Relaxed structures from a DFT study of these cases:
- tetrakis(tert-butoxo)hafnium adsorbed on a full inhibitor layer of acetic acid (bound by AcOH + OH* → C2H3O2* + H2O; 6.7 per nm²) on amorphous HfO2 with 6.7 OH per nm²
- the reaction [C2H3O2]* + Hf(OtBu)4 → OtBu* + [C2H3O2]Hf(OtBu)3* (Hf(OtBu)4 = tetrakis(tert-butoxo)hafnium) at a full inhibitor layer of acetic acid (bound by AcOH + OH* → C2H3O2* + H2O; 6.7 per nm²) on amorphous HfO2 with 6.7 OH per nm²
- tetrakis(tert-butoxo)hafnium adsorbed on a full inhibitor layer of acetic acid (bound by AcOH + OH* → C2H3O2* + H2O; 6.7 per nm²), less one molecule per cell, on amorphous HfO2 with 6.7 OH per nm²
- the reaction O-H* + Hf(OtBu)4 → O-Hf(OtBu)3* + tBuOH (Hf(OtBu)4 = tetrakis(tert-butoxo)hafnium) at a full inhibitor layer of acetic acid (bound by AcOH + OH* → C2H3O2* + H2O; 6.7 per nm²), less one molecule per cell, on amorphous HfO2 with 6.7 OH per nm²
- the reaction [C2H3O2]* + Hf(OtBu)4 → OtBu* + [C2H3O2]Hf(OtBu)3* (Hf(OtBu)4 = tetrakis(tert-butoxo)hafnium) at a full inhibitor layer of acetic acid (bound by AcOH + OH* → C2H3O2* + H2O; 6.7 per nm²), less one molecule per cell, on amorphous HfO2 with 6.7 OH per nm²

They can include metastable forms and reference structures, such as a clean host or a free molecule. Learned potentials proposed many of the starting structures, and made any amorphous part.

A slab (C26H54Hf29O73), relaxed in r2SCAN+rVV10 with the first 49 atoms held:
182
Lattice="11.0452 0 0 -0.3012 10.8186 0 0 0 35" pbc="T T F"
H 3.936 6.808 6
O 4.147 7.473 6.655
H 0.503 1.544 7.021
H 2.618 3.776 7.005
O 1.034 0.885 7.479
O 1.971 3.436 7.627
H 6.892 8.544 7.691
O 1.544 9.102 7.869
O 9.528 8.735 8.066
Hf 3.057 7.979 8.209
H 4.377 10.627 8.22
O 2.018 6.307 8.3
O 4.565 9.685 8.311
O 6.901 8.257 8.61
Hf -0.088 9.996 8.559
O 10.165 4.413 8.75
Hf 2.333 1.742 8.914
O 4.261 1.958 8.916
Hf 1.026 4.792 8.981
H 6.879 6.044 8.958
O 9.872 0.572 9.287
O 6.962 5.309 9.578
O 7.571 2.533 9.751
Hf 8.725 8.243 9.782
O 1.72 0.124 9.932
Hf 5.617 9.168 10.042
O 1.548 3.061 10.13
Hf 8.717 4.309 10.109
O 3.958 7.954 10.117
Hf 5.618 2.347 10.356
O 9.403 6.454 10.389
O 10.53 9.066 10.431
O 5.564 0.263 10.567
Hf 8.797 1.012 10.78
O 7.66 9.826 10.836
O 0.983 5.385 10.872
O 5.046 4.194 10.951
O 6.887 7.56 10.973
O 9.74 2.813 11.216
Hf 6.206 5.764 11.69
O 1.466 8.172 11.661
Hf 0.733 10.249 11.7
Hf -0.152 6.857 11.828
Hf 0.517 3.438 11.92
O 7.726 4.499 11.956
O 4.279 2.079 12.061
O 6.846 1.814 12.203
Hf 3.387 7.977 12.179
O 5.192 9.052 12.168
O 9.959 0.19 12.234
O 0.994 1.491 12.312
O 4.184 6.102 12.35
O 10.264 5.023 12.532
O 2.797 10.156 12.564
Hf 5.2 0.301 12.684
Hf 4.011 3.994 12.701
Hf 7.409 8.68 12.748
O 9.398 8.093 12.784
O 2.125 3.885 13.329
O 6.768 6.828 13.457
O 6.725 10.443 13.471
Hf 7.358 3.11 13.643
O 0.4 9.893 13.685
O 5.605 4.101 13.779
Hf 10.745 1.081 13.948
O 0.412 6.823 13.885
O 10.947 3.139 14.166
O 3.014 8.052 14.23
O 8.787 1.744 14.285
Hf 10.158 5.094 14.495
O 4.318 0.247 14.575
Hf 2.184 10.064 14.666
O 8.164 4.675 14.814
Hf 10.154 8.606 14.862
O 7.929 8.738 14.866
O 1.559 1.188 15.011
O 6.439 1.677 15.039
Hf 7.935 0.096 15.195
Hf 1.758 3.289 15.31
O 9.632 10.56 15.292
Hf 7.405 6.709 15.378
Hf 1.877 6.769 15.369
O 9.405 6.75 15.401
O 3.216 5.214 15.545
O 0.671 5.059 15.731
O 1.013 8.644 15.755
O 3.707 2.676 15.987
O 5.608 7.814 15.983
Hf 4.977 1.178 16.232
O 5.811 10.008 16.213
C 5.585 8.836 16.696
O 6.303 5.355 16.793
O 2.962 10.553 16.782
O 0.348 2.696 17.047
O 6.168 3.223 17.004
H 8.799 3.291 17.133
C 6.897 4.231 17.066
O 9.726 8.668 17.108
Hf 4.206 4.355 17.161
O 8.016 0.706 17.282
H 8.844 5.061 17.444
O 7.885 7.422 17.421
H 0.611 0.141 17.478
O 1.932 6.997 17.534
O 2.07 3.922 17.552
C 8.285 4.139 17.587
C 8.908 8.061 17.828
C 2.672 0.101 17.881
C 0.957 3.396 17.891
H 0.893 9.395 17.942
C 5.342 8.747 18.163
C 0.996 10.456 18.169
C 7.288 0.911 18.295
O 6.023 0.99 18.252
O 3.794 6.074 18.333
C 2.712 6.721 18.476
H 5.262 7.714 18.478
H 4.466 9.327 18.459
O 3.292 0.858 18.65
H 8.201 3.951 18.661
H 6.187 9.217 18.663
O 4.359 3.363 18.818
C 0.423 3.699 19.241
H 0.73 10.702 19.195
H 0.141 4.756 19.264
C 9.148 8.044 19.318
H 8.817 1.778 19.463
H 10.598 3.087 19.469
C 7.998 1.072 19.605
H 9.638 7.097 19.567
H 9.803 8.859 19.619
H 8.462 0.12 19.871
H 6.721 4.958 19.925
C 2.367 7.193 19.854
H 1.444 7.768 19.854
H 8.206 8.069 19.865
H 1.215 3.537 19.974
H 3.189 7.802 20.238
Hf 4.321 2.003 20.299
H 7.334 1.404 20.399
H 2.285 6.328 20.516
H 4.454 5.281 20.766
H 5.335 8.484 20.789
H 6.706 9.604 20.822
H 7.963 4.128 20.903
C 7.115 4.819 20.934
O 4.808 0.231 21.086
O 2.677 2.511 21.23
H 7.47 5.786 21.298
H 0.468 1.073 21.363
O 5.642 2.982 21.36
C 5.931 9.136 21.428
C 6.017 4.259 21.835
C 4.813 5.2 21.794
H 0.173 3.473 21.876
H 1.831 0.152 22.025
H 3.272 8.998 22.147
C 5.06 10.212 22.078
C 1.141 0.976 22.219
H 5.082 6.197 22.154
H 6.416 8.519 22.189
C 1.919 2.277 22.408
H 4.004 4.81 22.414
H 7.068 0.659 22.511
C 0.953 3.441 22.636
H 1.498 4.387 22.62
C 3.932 9.517 22.845
C 6.228 0.209 23.041
H 0.543 0.736 23.102
H 7.387 3.416 23.277
C 6.535 4.099 23.262
H 3.635 1.443 23.415
H 3.333 10.233 23.407
H 5.657 1.021 23.491
H 4.334 8.784 23.548
C 2.861 2.184 23.606
H 0.468 3.342 23.609
H 6.849 5.06 23.677
H 3.348 3.145 23.777
H 6.319 10.391 23.837
H 5.754 3.683 23.9
H 2.319 1.904 24.512

A slab (C30H64Hf29O74), relaxed in r2SCAN+rVV10 with the first 49 atoms held:
197
Lattice="11.0452 0 0 -0.3012 10.8186 0 0 0 35" pbc="T T F"
H 3.936 6.808 6
O 4.147 7.473 6.655
H 0.503 1.544 7.021
H 2.618 3.776 7.005
O 1.034 0.885 7.479
O 1.971 3.436 7.627
H 6.892 8.544 7.691
O 1.544 9.102 7.869
O 9.528 8.735 8.066
Hf 3.057 7.979 8.209
H 4.377 10.627 8.22
O 2.018 6.307 8.3
O 4.565 9.685 8.311
O 6.901 8.257 8.61
Hf -0.088 9.996 8.559
O 10.165 4.413 8.75
Hf 2.333 1.742 8.914
O 4.261 1.958 8.916
Hf 1.026 4.792 8.981
H 6.879 6.044 8.958
O 9.872 0.572 9.287
O 6.962 5.309 9.578
O 7.571 2.533 9.751
Hf 8.725 8.243 9.782
O 1.72 0.124 9.932
Hf 5.617 9.168 10.042
O 1.548 3.061 10.13
Hf 8.717 4.309 10.109
O 3.958 7.954 10.117
Hf 5.618 2.347 10.356
O 9.403 6.454 10.389
O 10.53 9.066 10.431
O 5.564 0.263 10.567
Hf 8.797 1.012 10.78
O 7.66 9.826 10.836
O 0.983 5.385 10.872
O 5.046 4.194 10.951
O 6.887 7.56 10.973
O 9.74 2.813 11.216
Hf 6.206 5.764 11.69
O 1.466 8.172 11.661
Hf 0.733 10.249 11.7
Hf -0.152 6.857 11.828
Hf 0.517 3.438 11.92
O 7.726 4.499 11.956
O 4.279 2.079 12.061
O 6.846 1.814 12.203
Hf 3.387 7.977 12.179
O 5.192 9.052 12.168
O 9.956 0.157 12.217
O 0.98 1.488 12.318
O 4.172 6.109 12.357
O 10.3 5.022 12.561
O 2.803 10.189 12.557
Hf 5.162 0.302 12.673
Hf 4.011 3.986 12.688
O 9.415 8.088 12.78
Hf 7.406 8.693 12.752
O 2.145 3.855 13.379
O 6.821 6.809 13.406
O 6.669 10.459 13.496
Hf 7.377 3.121 13.673
O 0.399 9.885 13.691
O 5.605 4.074 13.752
Hf 10.679 1.041 13.925
O 0.455 6.827 13.903
O 8.743 1.669 14.249
O 10.915 3.09 14.184
O 3.006 8.17 14.226
Hf 10.259 5.089 14.527
O 4.234 0.51 14.561
Hf 2.197 10.109 14.651
O 8.3 4.618 14.759
O 7.97 8.761 14.822
Hf 10.132 8.608 14.873
O 1.484 1.144 15.019
Hf 7.881 0.057 15.229
O 6.535 1.796 15.321
Hf 1.728 3.131 15.307
Hf 7.423 6.626 15.331
O 9.617 10.568 15.346
O 9.452 6.73 15.404
Hf 1.879 6.867 15.41
O 3.524 5.785 15.639
O 0.856 4.959 15.72
O 5.646 7.784 15.676
O 1.057 8.714 15.793
O 3.67 2.995 16.033
O 5.591 9.978 15.966
Hf 4.9 1.371 16.282
C 5.3 8.788 16.329
O 6.297 5.24 16.368
O 3.187 0.024 16.894
H 6.934 4.644 16.854
Hf 4.4 4.79 17.052
O 9.699 8.581 17.11
O 1.021 2.61 17.255
O 7.794 7.41 17.345
O 7.87 0.005 17.42
H 9.485 2.44 17.351
H 3.55 8.136 17.368
H 0.38 10.216 17.518
H 10.03 0.79 17.624
O 1.624 6.731 17.573
C 4.539 8.545 17.587
O 5.498 3.062 17.831
C 8.871 7.928 17.782
O 7.606 3.771 18.022
C 2.623 0.067 18.054
O 5.819 0.585 18.065
C 10.006 1.793 18.056
O 2.482 4.724 18.063
H 5.059 7.744 18.112
C 1.613 5.62 18.193
H 1.379 8.989 18.176
H 4.427 9.425 18.207
C 6.935 0.043 18.267
C 0.365 2.229 18.25
C 1.124 10.045 18.293
C 6.636 3.184 18.492
H 10.631 5.183 18.542
O 4.806 5.725 18.748
O 3.097 0.8 18.962
H 9.473 1.758 19.002
C 0.489 5.357 19.137
C 9.169 7.702 19.24
H 0.715 10.229 19.281
O 0.857 2.163 19.42
H 6.68 9.124 19.43
H 8.999 6.654 19.483
H 10.19 7.993 19.456
C 6.817 10.195 19.593
H 0.697 4.482 19.741
H 0.305 6.228 19.761
H 7.609 1.988 19.944
C 6.713 2.604 19.869
H 8.497 8.283 19.865
H 2.785 6.974 19.988
H 7.822 10.355 19.978
H 5.831 2.033 20.141
C 4.676 5.905 20.14
H 4.186 8.038 20.145
H 6.441 7.13 20.26
H 6.063 10.542 20.295
H 6.774 5.418 20.436
H 4.652 3.763 20.487
H 3.052 4.515 20.468
C 3.758 7.088 20.467
H 6.854 3.421 20.575
H 9.923 10.207 20.599
C 6.068 6.205 20.701
H 0.752 8.343 20.685
C 4.09 4.645 20.782
Hf 2.243 1.506 20.903
H 10.266 4.006 21.09
H 3.601 7.142 21.548
O 1.252 10.678 21.569
O 4.052 1.444 21.662
C 9.957 10.251 21.689
H 6.045 6.318 21.789
C 0.625 8.401 21.766
H 4.107 4.707 21.872
H 1.262 5.423 21.869
H 10.054 0.46 21.998
H 9.744 2.658 22.102
O 1.378 2.771 22.078
C 10.185 3.656 22.119
H -0.166 7.71 22.067
H 9.176 9.601 22.091
H 6.707 1.257 22.198
H 1.56 8.082 22.228
C 0.293 9.828 22.18
H 5.058 9.98 22.16
H 9.505 4.32 22.659
H 6.014 2.759 22.834
C 0.508 3.617 22.804
C 4.659 1.075 22.898
C 1.126 5.01 22.868
H 3.437 9.94 22.861
C 6.061 1.677 22.97
C 4.434 10.369 22.968
H 2.102 4.963 23.354
H 0.488 5.688 23.439
C 0.391 9.962 23.695
H 6.513 1.468 23.942
H 4.861 10.044 23.92
H 0.511 0.172 24.001
H 2.817 1.179 24.028
H 3.716 2.699 23.963
H 1.384 9.668 24.038
C 3.817 1.615 24.051
H 10.917 2.088 24.198
C 0.344 3.071 24.222
H 10.7 9.318 24.181
H 1.313 2.984 24.714
H 10.756 3.735 24.813
H 4.277 1.381 25.014

A slab (C30H64Hf29O74), relaxed in r2SCAN+rVV10 with the first 49 atoms held:
197
Lattice="11.0452 0 0 -0.3012 10.8186 0 0 0 35" pbc="T T F"
H 3.936 6.808 6
O 4.147 7.473 6.655
H 0.503 1.544 7.021
H 2.618 3.776 7.005
O 1.034 0.885 7.479
O 1.971 3.436 7.627
H 6.892 8.544 7.691
O 1.544 9.102 7.87
O 9.528 8.735 8.066
Hf 3.057 7.979 8.209
H 4.377 10.627 8.22
O 2.018 6.307 8.3
O 4.565 9.685 8.312
O 6.901 8.257 8.61
Hf -0.088 9.996 8.559
O 10.165 4.413 8.75
Hf 2.333 1.742 8.914
O 4.261 1.958 8.916
Hf 1.026 4.792 8.981
H 6.879 6.044 8.958
O 9.872 0.572 9.287
O 6.962 5.309 9.578
O 7.571 2.533 9.751
Hf 8.725 8.243 9.782
O 1.72 0.124 9.932
Hf 5.617 9.168 10.042
O 1.548 3.061 10.13
Hf 8.717 4.309 10.109
O 3.958 7.954 10.117
Hf 5.618 2.347 10.356
O 9.403 6.454 10.389
O 10.53 9.066 10.431
O 5.564 0.263 10.567
Hf 8.797 1.012 10.78
O 7.66 9.826 10.836
O 0.983 5.385 10.872
O 5.046 4.194 10.951
O 6.887 7.56 10.973
O 9.74 2.813 11.216
Hf 6.206 5.764 11.69
O 1.466 8.172 11.661
Hf 0.733 10.249 11.7
Hf -0.152 6.857 11.828
Hf 0.517 3.438 11.92
O 7.726 4.499 11.956
O 4.279 2.079 12.061
O 6.846 1.814 12.203
Hf 3.387 7.977 12.179
O 5.192 9.052 12.168
O 9.974 0.181 12.215
O 1 1.497 12.326
O 4.176 6.112 12.335
O 2.799 10.159 12.543
O 10.292 5.013 12.573
Hf 5.198 0.3 12.662
Hf 4.012 3.999 12.677
O 9.394 8.099 12.783
Hf 7.394 8.688 12.777
O 2.133 3.891 13.328
O 6.77 6.827 13.466
O 6.681 10.46 13.515
Hf 7.355 3.117 13.671
O 5.615 4.135 13.722
O 0.4 9.901 13.685
Hf 10.721 1.053 13.934
O 0.427 6.82 13.897
O 8.774 1.711 14.225
O -0.087 3.099 14.221
O 3.002 8.102 14.23
O 4.303 0.365 14.525
Hf 10.224 5.08 14.544
Hf 2.208 10.047 14.631
O 8.253 4.609 14.841
Hf 10.121 8.613 14.865
O 7.922 8.747 14.876
O 1.565 1.177 15.037
Hf 7.922 0.133 15.233
O 6.475 1.837 15.249
Hf 1.772 3.194 15.265
O 9.62 10.567 15.296
Hf 7.411 6.651 15.394
O 9.418 6.737 15.37
Hf 1.841 6.845 15.395
O 3.36 5.515 15.489
O 0.794 4.998 15.758
O 0.983 8.682 15.758
O 3.79 2.905 16.002
O 5.681 7.844 16.11
O 5.806 10.057 16.22
Hf 4.874 1.199 16.259
O 6.237 5.165 16.426
H 6.839 4.408 16.471
O 3.031 10.347 16.681
C 5.678 8.896 16.775
Hf 4.289 4.693 16.984
O 9.686 8.636 17.103
O 8.182 0.688 17.303
O 1.07 2.748 17.259
O 7.939 7.259 17.431
O 1.874 7.029 17.571
H 0.715 0.141 17.703
C 2.802 0.14 17.714
C 8.917 7.975 17.834
O 6.155 1.322 17.98
O 3.432 1.122 18.139
O 2.524 4.174 18.138
H 1.096 9.409 18.123
C 7.386 1.12 18.187
C 1.544 3.385 18.242
O 3.914 6.389 18.18
C 5.553 8.893 18.263
C 1.217 10.48 18.275
C 2.758 6.855 18.442
H 4.647 9.425 18.557
O 5.232 3.895 18.672
H 5.548 7.886 18.659
H 6.387 9.463 18.679
C 9.163 8.001 19.319
H 1.135 10.779 19.319
H 6.564 5.916 19.403
C 7.928 1.402 19.551
C 0.88 3.24 19.569
H 0.01 3.901 19.578
H 9.794 7.144 19.57
H 9.688 8.91 19.606
H 8.932 0.998 19.654
H 0.519 2.223 19.705
H 7.953 2.483 19.718
C 5.568 4.078 19.899
C 2.459 7.176 19.868
H 8.232 7.894 19.875
H 1.52 7.715 19.975
H 4.942 0.487 20.215
H 7.256 1.01 20.316
C 6.098 5.436 20.264
H 3.282 7.741 20.307
H 1.545 3.524 20.381
H 2.406 6.229 20.412
H 3.502 9.981 20.508
H 9.291 4.631 20.646
H 5.252 6.045 20.593
O 5.456 3.179 20.747
C 4.32 10.563 20.946
H 3.238 2.042 21.106
H 6.792 5.346 21.097
H 5.15 9.885 21.169
H 2.097 0.766 21.59
H 9.909 2.29 21.606
C 9.472 5.006 21.657
H 10.529 5.265 21.758
H 8.884 5.917 21.789
C 2.967 1.35 21.905
C 4.156 0.44 22.221
O 7.738 3.548 22.386
C 9.968 2.732 22.603
H 3.716 6.9 22.588
O 5.224 1.209 22.721
C 9.054 3.954 22.687
H 2.689 1.923 22.794
H -0.035 2.993 22.807
H 2.374 5.763 22.837
H 2.673 9.564 22.894
Hf 5.93 3.022 22.995
O 4.64 4.489 23.145
H 9.649 1.981 23.329
C 3.157 6.338 23.338
C 3.458 10.223 23.273
H 4.322 9.612 23.544
H 5.797 6.715 23.968
H 2.686 7.051 24.018
C 9.117 4.566 24.085
C 4.093 5.395 24.087
H 8.447 5.427 24.146
H 3.088 10.718 24.172
H 10.131 4.897 24.322
H 2.518 4.034 24.664
C 5.23 6.183 24.736
H 8.797 3.839 24.829
O 6.351 2.794 24.874
H 7.687 0.541 25.072
C 3.315 4.61 25.14
H 5.903 5.499 25.257
H 5.229 0.488 25.516
H 4.849 6.914 25.453
H 8.691 1.84 25.742
H 3.985 3.918 25.651
C 7.812 1.218 25.92
H 2.867 5.277 25.881
C 6.562 2.084 26.075
C 5.352 1.191 26.34
H 4.444 1.792 26.419
H 7.99 0.622 26.818
H 7.59 3.751 26.993
C 6.744 3.093 27.206
H 5.475 0.629 27.269
H 5.849 3.709 27.309
H 6.928 2.589 28.157

A slab (C30H64Hf29O74), relaxed in r2SCAN+rVV10 with the first 49 atoms held:
197
Lattice="11.0452 0 0 -0.3012 10.8186 0 0 0 35" pbc="T T F"
H 3.936 6.808 6
O 4.147 7.473 6.655
H 0.503 1.544 7.021
H 2.618 3.776 7.005
O 1.034 0.885 7.479
O 1.971 3.436 7.627
H 6.892 8.544 7.691
O 1.544 9.102 7.87
O 9.528 8.735 8.066
Hf 3.057 7.979 8.209
H 4.377 10.627 8.22
O 2.018 6.307 8.3
O 4.565 9.685 8.311
O 6.901 8.257 8.61
Hf -0.088 9.996 8.559
O 10.165 4.413 8.75
Hf 2.333 1.742 8.914
O 4.261 1.958 8.916
Hf 1.026 4.792 8.981
H 6.879 6.044 8.958
O 9.872 0.572 9.287
O 6.962 5.309 9.578
O 7.571 2.533 9.751
Hf 8.725 8.243 9.782
O 1.72 0.124 9.932
Hf 5.617 9.168 10.042
O 1.548 3.061 10.13
Hf 8.717 4.309 10.109
O 3.958 7.954 10.117
Hf 5.618 2.347 10.356
O 9.403 6.454 10.389
O 10.53 9.066 10.431
O 5.564 0.263 10.567
Hf 8.797 1.012 10.78
O 7.66 9.826 10.836
O 0.983 5.385 10.872
O 5.046 4.194 10.951
O 6.887 7.56 10.973
O 9.74 2.813 11.216
Hf 6.206 5.764 11.69
O 1.466 8.172 11.661
Hf 0.733 10.249 11.7
Hf -0.152 6.857 11.828
Hf 0.517 3.438 11.92
O 7.726 4.499 11.956
O 4.279 2.079 12.061
O 6.846 1.814 12.203
Hf 3.387 7.977 12.179
O 5.192 9.052 12.168
O 9.982 0.186 12.216
O 1.005 1.5 12.322
O 4.178 6.112 12.338
O 10.288 5.014 12.57
O 2.804 10.155 12.551
Hf 5.196 0.3 12.664
Hf 4.01 3.998 12.674
O 9.395 8.103 12.782
Hf 7.393 8.69 12.776
O 2.129 3.893 13.316
O 6.769 6.829 13.467
O 6.683 10.463 13.51
Hf 7.352 3.11 13.672
O 5.606 4.121 13.731
O 0.408 9.907 13.686
Hf 10.746 1.067 13.942
O 0.423 6.815 13.895
O 8.785 1.721 14.221
O -0.074 3.11 14.23
O 3.008 8.081 14.236
O 4.316 0.356 14.533
Hf 10.2 5.075 14.542
Hf 2.21 10.06 14.635
O 8.234 4.61 14.846
Hf 10.12 8.616 14.858
O 7.92 8.754 14.874
O 1.59 1.2 15.033
Hf 7.934 0.139 15.224
O 6.485 1.833 15.253
Hf 1.793 3.262 15.28
O 9.629 10.571 15.286
Hf 7.404 6.663 15.397
O 9.408 6.742 15.363
Hf 1.83 6.837 15.383
O 3.256 5.366 15.483
O 0.743 5.009 15.78
O 0.982 8.674 15.752
O 3.802 2.87 16.053
O 5.668 7.844 16.117
O 5.818 10.054 16.226
Hf 4.894 1.179 16.275
H 6.821 4.411 16.387
O 6.222 5.175 16.413
O 3.037 10.322 16.681
C 5.674 8.896 16.782
Hf 4.295 4.661 16.999
O 9.685 8.654 17.085
O 8.21 0.672 17.289
O 1.112 2.754 17.289
O 7.931 7.29 17.432
O 1.863 7.024 17.562
H 0.729 0.15 17.699
C 2.814 0.106 17.721
C 8.896 8.027 17.825
O 6.19 1.299 17.989
O 3.919 6.402 18.119
H 1.077 9.396 18.093
O 3.461 1.07 18.164
C 7.423 1.099 18.185
O 2.565 4.16 18.197
C 1.637 3.303 18.294
C 5.554 8.897 18.272
C 1.218 10.461 18.267
C 2.768 6.865 18.411
H 4.671 9.461 18.579
O 5.261 3.869 18.66
H 5.528 7.891 18.671
H 6.414 9.439 18.673
C 9.109 8.142 19.311
H 1.133 10.742 19.316
C 7.985 1.37 19.541
H 6.534 5.887 19.536
H 8.963 0.905 19.647
H 0.27 2.342 19.637
H 9.883 7.423 19.593
H 9.47 9.139 19.562
H 8.086 2.45 19.681
C 1.182 2.934 19.667
C 2.503 7.201 19.841
C 5.604 3.994 19.894
H 8.204 7.903 19.868
H 1.581 7.767 19.957
H 1.988 2.361 20.132
H 4.816 0.387 20.226
H 7.295 1.042 20.32
H 1.032 3.832 20.266
C 5.985 5.381 20.333
H 3.349 7.746 20.261
H 2.428 6.259 20.39
H 9.721 4.314 20.464
H 5.061 5.938 20.508
O 5.609 3.03 20.672
H 3.339 10.006 20.833
H 8.893 5.768 21.033
H 6.406 9.643 21.022
C 4.25 0.057 21.098
C 9.612 4.997 21.31
H 6.562 5.35 21.253
H 3.58 0.876 21.374
H 10.577 5.477 21.504
H 5.26 8.48 21.72
C 5.82 9.4 21.912
H 10.273 2.459 22.15
O 7.908 3.594 22.186
C 4.889 10.564 22.261
H 2.411 4.95 22.406
O 5.985 0.88 22.504
C 9.113 4.237 22.54
H 3.551 6.288 22.662
H 6.513 9.217 22.736
Hf 6.243 2.784 22.875
C 10.13 3.178 22.961
O 4.716 3.975 23.133
H 0.051 3.625 23.21
C 2.932 5.54 23.165
H 8.137 5.981 23.367
H 3.447 9.354 23.356
C 4.086 10.227 23.517
C 8.854 5.218 23.684
H 3.754 0.256 23.794
H 9.76 2.639 23.835
H 2.192 6.058 23.779
H 2.439 2.961 23.949
C 3.817 4.62 24.007
H 9.775 5.719 23.994
H 4.757 10.012 24.351
H 8.435 4.689 24.541
H 5.216 6.184 24.517
O 6.767 2.603 24.738
C 2.964 3.558 24.699
H 7.184 0.011 24.925
H 8.745 0.835 24.987
C 4.608 5.434 25.03
H 3.603 2.894 25.284
H 2.224 4.006 25.366
C 7.835 0.622 25.552
H 5.277 4.774 25.586
H 3.945 5.945 25.732
C 7.126 1.925 25.922
H 5.175 1.017 26.116
H 8.972 3.028 26.182
H 8.106 0.053 26.445
C 5.854 1.628 26.716
C 8.054 2.824 26.737
H 5.346 2.559 26.974
H 7.562 3.775 26.952
H 6.082 1.091 27.639
H 8.324 2.351 27.684

A slab (C14H28Hf28O70), relaxed in r2SCAN+rVV10 with the first 49 atoms held:
140
Lattice="11.0452 0 0 -0.3012 10.8186 0 0 0 30" pbc="T T F"
H 3.936 6.808 6
O 4.147 7.473 6.655
H 0.503 1.544 7.021
H 2.618 3.776 7.005
O 1.034 0.885 7.479
O 1.971 3.436 7.627
H 6.892 8.544 7.691
O 1.544 9.102 7.87
O 9.528 8.735 8.066
Hf 3.057 7.979 8.209
H 4.377 10.627 8.22
O 2.018 6.307 8.3
O 4.565 9.685 8.312
O 6.901 8.257 8.61
Hf -0.088 9.996 8.559
O 10.165 4.413 8.75
Hf 2.333 1.742 8.914
O 4.261 1.958 8.916
Hf 1.026 4.792 8.981
H 6.879 6.044 8.958
O 9.872 0.572 9.287
O 6.962 5.309 9.578
O 7.571 2.533 9.751
Hf 8.725 8.243 9.782
O 1.72 0.124 9.932
Hf 5.617 9.168 10.042
O 1.548 3.061 10.13
Hf 8.717 4.309 10.109
O 3.958 7.954 10.117
Hf 5.618 2.347 10.356
O 9.403 6.454 10.389
O 10.53 9.066 10.431
O 5.564 0.263 10.567
Hf 8.797 1.012 10.78
O 7.66 9.826 10.836
O 0.983 5.385 10.872
O 5.046 4.194 10.951
O 6.887 7.56 10.973
O 9.74 2.813 11.216
Hf 6.206 5.764 11.69
O 1.466 8.172 11.661
Hf 0.733 10.249 11.7
Hf -0.152 6.857 11.828
Hf 0.517 3.438 11.92
O 7.726 4.499 11.956
O 4.279 2.079 12.061
O 6.846 1.814 12.203
Hf 3.387 7.977 12.179
O 5.192 9.052 12.168
O 9.97 0.175 12.217
O 0.996 1.493 12.326
O 4.177 6.11 12.335
O 2.802 10.163 12.547
O 10.291 5.013 12.568
Hf 5.194 0.3 12.663
Hf 4.01 3.998 12.686
O 9.398 8.098 12.785
Hf 7.395 8.692 12.774
O 2.124 3.876 13.319
O 6.773 6.829 13.459
O 6.681 10.462 13.516
Hf 7.363 3.121 13.67
O 5.618 4.119 13.732
O 0.403 9.896 13.685
Hf 10.718 1.049 13.933
O 0.445 6.811 13.888
O 8.769 1.705 14.227
O 10.95 3.097 14.219
O 3.01 8.108 14.228
O 4.31 0.37 14.537
Hf 10.237 5.083 14.539
Hf 2.214 10.049 14.631
O 8.268 4.617 14.822
Hf 10.13 8.615 14.862
O 7.928 8.747 14.874
O 1.551 1.165 15.04
Hf 7.922 0.127 15.237
O 6.492 1.837 15.303
Hf 1.761 3.185 15.264
O 9.622 10.564 15.299
O 3.375 5.502 15.395
Hf 7.429 6.653 15.377
O 9.437 6.74 15.368
Hf 1.861 6.838 15.386
O 0.803 5.002 15.764
O 0.989 8.668 15.758
O 3.765 2.874 15.912
O 5.684 7.819 16.102
O 5.796 10.029 16.186
Hf 4.879 1.199 16.278
O 6.259 5.193 16.397
H 6.849 4.436 16.529
O 3.04 10.324 16.678
C 5.679 8.879 16.755
Hf 4.314 4.658 16.883
O 9.701 8.623 17.112
O 8.196 0.611 17.324
O 1.053 2.721 17.28
O 7.958 7.238 17.429
O 2.053 7.058 17.565
H 0.704 0.093 17.658
C 2.791 0.116 17.7
C 8.951 7.929 17.831
O 6.14 1.098 18.041
O 2.541 4.177 18.028
O 3.404 1.107 18.129
H 1.099 9.371 18.092
C 7.373 0.94 18.228
C 1.628 3.324 18.226
O 4.038 6.28 18.204
C 1.202 10.444 18.244
O 5.28 3.569 18.329
C 5.583 8.869 18.251
C 2.919 6.838 18.443
H 5.507 7.856 18.624
H 6.49 9.334 18.642
H 4.75 9.489 18.586
H 7.475 4.445 19.337
C 9.246 7.875 19.309
H 1.094 10.745 19.284
H 9.882 7.003 19.485
C 7.913 1.157 19.61
H 8.429 2.121 19.623
C 1.242 3.043 19.642
C 5.502 3.606 19.629
H 9.79 8.762 19.625
H 0.436 2.316 19.693
H 8.657 0.395 19.844
H 6.262 5.573 19.892
C 2.646 7.229 19.86
H 8.333 7.743 19.888
H 1.736 7.815 19.946
C 6.625 4.548 20.012
H 0.94 3.973 20.127
H 2.135 2.679 20.158
H 7.111 1.181 20.345
H 3.499 7.775 20.265
O 4.864 2.983 20.45
H 2.557 6.309 20.444
H 6.926 4.391 21.046
